Relaxed point defects in Fe5Co4 (I4/mmm)

Each is one defect in a periodic cell, named by the atoms that it adds and removes. Nearby atoms may have rearranged, and its site needn't be the most stable one. Unless it was free, the lattice is the bulk crystal's, which may come from another functional.

Cu in place of one Fe atom (Co48CuFe59, net moment 258.9 μB), relaxed in r2SCAN:
108
Lattice="5.6686 8.5029 0 5.6686 -8.5029 0 -1.4172 4.2515 -12.8425" pbc="T T T"
Co 2.836 0.003 -11.424
Co 5.667 0.002 -11.424
Co 0.024 2.809 -11.397
Co 2.837 2.836 -11.425
Co 5.666 2.836 -11.425
Co 8.479 2.81 -11.397
Co 0.024 5.694 -11.397
Co 2.837 5.666 -11.425
Co 5.666 5.666 -11.425
Co 8.479 5.694 -11.397
Co 2.836 8.5 -11.424
Co 5.667 8.5 -11.424
Fe 4.252 -4.251 -10.038
Fe 4.251 -1.418 -10.002
Fe 1.416 1.418 -10.005
Fe 4.251 1.419 -10.003
Fe 7.087 1.418 -10.005
Fe 1.416 4.251 -10.002
Fe 4.251 4.251 -10.001
Fe 7.087 4.252 -10.002
Fe 1.416 7.085 -10.005
Fe 4.251 7.084 -10.004
Fe 7.087 7.085 -10.005
Fe 4.251 9.921 -10.002
Co 5.668 -2.836 -8.581
Co 2.834 0 -8.582
Co 5.669 0 -8.582
Co -0.001 2.836 -8.581
Co 2.834 2.834 -8.582
Co 5.668 2.834 -8.583
Co 8.504 2.836 -8.58
Co 2.835 5.669 -8.582
Co 5.668 5.669 -8.582
Co 8.504 5.668 -8.58
Co 2.834 8.503 -8.582
Co 5.668 8.503 -8.583
Fe 4.251 -4.251 -7.177
Fe 4.251 -1.416 -7.173
Fe 7.085 -1.417 -7.173
Fe 1.415 1.417 -7.174
Fe 4.251 1.417 -7.171
Fe 7.087 1.418 -7.173
Fe 1.417 4.252 -7.172
Fe 4.251 4.252 -7.172
Fe 7.085 4.252 -7.172
Fe 4.252 7.086 -7.172
Fe 7.086 7.086 -7.174
Fe 4.252 9.919 -7.173
Fe 5.668 -5.667 -5.669
Fe 2.834 -2.835 -5.669
Fe 5.668 -2.835 -5.671
Fe 2.835 0 -5.67
Fe 5.669 0 -5.671
Fe 8.503 0 -5.67
Fe 2.833 2.834 -5.669
Fe 5.669 2.834 -5.671
Fe 8.505 2.834 -5.669
Fe 2.835 5.669 -5.669
Fe 5.669 5.667 -5.67
Fe 5.669 8.503 -5.665
Co 4.252 -4.251 -4.26
Co 7.086 -4.251 -4.26
Co 1.416 -1.416 -4.262
Co 4.252 -1.417 -4.26
Co 7.085 -1.417 -4.26
Co 1.416 1.416 -4.262
Co 4.252 1.417 -4.26
Co 7.086 1.417 -4.26
Co 9.921 1.416 -4.262
Co 4.252 4.251 -4.26
Co 7.086 4.251 -4.26
Co 4.253 7.087 -4.262
Fe 5.669 -5.67 -2.841
Fe 2.834 -2.834 -2.838
Fe 5.669 -2.833 -2.839
Fe 8.504 -2.834 -2.838
Fe 2.833 0 -2.84
Fe 5.669 0 -2.841
Fe 8.504 0 -2.84
Fe 2.833 2.834 -2.838
Fe 5.669 2.833 -2.839
Fe 8.504 2.834 -2.838
Fe 5.669 5.67 -2.841
Fe 5.669 8.503 -2.805
Co 4.253 -4.249 -1.418
Co 7.084 -4.249 -1.418
Co 1.442 -1.442 -1.445
Co 4.254 -1.415 -1.418
Co 7.083 -1.415 -1.418
Co 9.896 -1.442 -1.445
Co 1.442 1.442 -1.445
Co 4.254 1.415 -1.418
Co 7.083 1.415 -1.418
Co 9.896 1.442 -1.445
Co 4.253 4.249 -1.419
Co 7.084 4.249 -1.419
Fe 5.669 -5.707 0
Fe 2.833 -2.834 0
Fe 5.669 -2.838 0
Fe 8.504 -2.834 0
Cu 0 0 0
Fe 2.796 0 0
Fe 5.669 0 0
Fe 8.541 0 0
Fe 2.833 2.834 0
Fe 5.669 2.838 0
Fe 8.504 2.834 0
Fe 5.669 5.707 0

Cu in place of one Co atom (Co47CuFe60, net moment 260.9 μB), relaxed in r2SCAN:
108
Lattice="5.6686 8.5029 0 5.6686 -8.5029 0 -1.4172 4.2515 -12.8425" pbc="T T T"
Fe 4.263 -1.425 -12.832
Fe 1.41 1.427 -12.832
Fe 4.264 1.428 -12.832
Fe -1.415 4.253 -12.841
Fe 1.42 4.253 -12.841
Fe 4.254 4.253 -12.841
Fe 7.088 4.253 -12.841
Fe 7.079 7.078 -12.832
Co 2.837 0.001 -11.428
Co 5.673 0.001 -11.419
Co -0.001 2.838 -11.418
Co 2.837 2.836 -11.418
Co 5.674 2.838 -11.418
Co 8.505 2.836 -11.42
Co 0.005 5.667 -11.418
Co 2.837 5.67 -11.42
Co 5.668 5.667 -11.418
Co 8.505 5.669 -11.418
Co 2.837 8.504 -11.42
Co 5.669 8.504 -11.419
Fe 4.253 -4.249 -9.998
Fe 4.254 -1.416 -9.999
Fe 1.419 1.419 -9.999
Fe 4.254 1.419 -9.999
Fe 7.089 1.419 -9.999
Fe 1.42 4.252 -9.998
Fe 4.253 4.252 -9.999
Fe 7.089 4.254 -9.998
Fe 1.42 7.087 -9.999
Fe 4.253 7.087 -10
Fe 7.087 7.087 -9.999
Fe 4.253 9.922 -9.999
Co 2.837 -2.833 -8.581
Co 5.671 -2.833 -8.581
Co 2.836 0.001 -8.584
Co 5.671 0.001 -8.581
Co 0.002 2.836 -8.581
Co 2.837 2.835 -8.581
Co 5.671 2.835 -8.581
Co 8.505 2.836 -8.58
Co 2.837 5.67 -8.58
Co 5.671 5.67 -8.581
Co 2.836 8.504 -8.581
Co 5.671 8.504 -8.581
Fe 4.254 -4.25 -7.168
Fe 4.254 -1.416 -7.171
Fe 7.088 -1.416 -7.171
Fe 1.419 1.419 -7.171
Fe 4.254 1.418 -7.171
Fe 7.088 1.419 -7.171
Fe 1.42 4.253 -7.171
Fe 4.254 4.253 -7.171
Fe 7.087 4.253 -7.17
Fe 4.253 7.088 -7.171
Fe 7.088 7.087 -7.171
Fe 4.253 9.922 -7.171
Fe 5.671 -5.667 -5.672
Fe 2.836 -2.833 -5.672
Fe 5.671 -2.833 -5.672
Fe 2.838 0 -5.673
Fe 5.67 0 -5.672
Fe 8.506 0.002 -5.672
Fe 2.838 2.835 -5.671
Fe 5.67 2.835 -5.671
Fe 8.505 2.835 -5.672
Fe 2.838 5.67 -5.671
Fe 5.67 5.67 -5.671
Fe 5.67 8.505 -5.672
Co 4.254 -4.25 -4.25
Co 7.09 -4.25 -4.262
Co 1.417 -1.413 -4.263
Co 4.254 -1.415 -4.262
Co 7.091 -1.413 -4.263
Co 1.422 1.416 -4.263
Co 4.254 1.418 -4.26
Co 7.085 1.416 -4.263
Co 9.923 1.417 -4.262
Co 4.254 4.253 -4.26
Co 7.086 4.253 -4.261
Co 4.254 7.087 -4.26
Fe 5.682 -5.678 -2.852
Fe 2.826 -2.823 -2.851
Fe 5.682 -2.823 -2.852
Fe 8.495 2.826 -2.851
Fe 8.507 -2.833 -2.841
Fe 2.837 0.001 -2.841
Fe 5.671 0.001 -2.841
Fe 8.505 0.001 -2.841
Fe 2.838 2.835 -2.841
Fe 5.669 2.835 -2.841
Fe 5.669 5.67 -2.841
Fe 5.671 8.504 -2.841
Co 7.08 -4.25 -1.42
Cu 4.255 -4.25 -1.424
Co 1.418 -1.415 -1.42
Co 4.254 -1.426 -1.42
Co 7.09 -1.415 -1.42
Co 9.922 -1.413 -1.42
Co 1.421 1.417 -1.42
Co 4.254 1.416 -1.42
Co 7.087 1.417 -1.42
Co 9.922 1.429 -1.42
Co 4.254 4.253 -1.42
Co 7.097 4.253 -1.42
Fe 8.507 -2.833 0.001
Fe 2.838 2.835 0.001
Fe 5.669 2.835 0.001
Fe 5.669 5.67 0.001
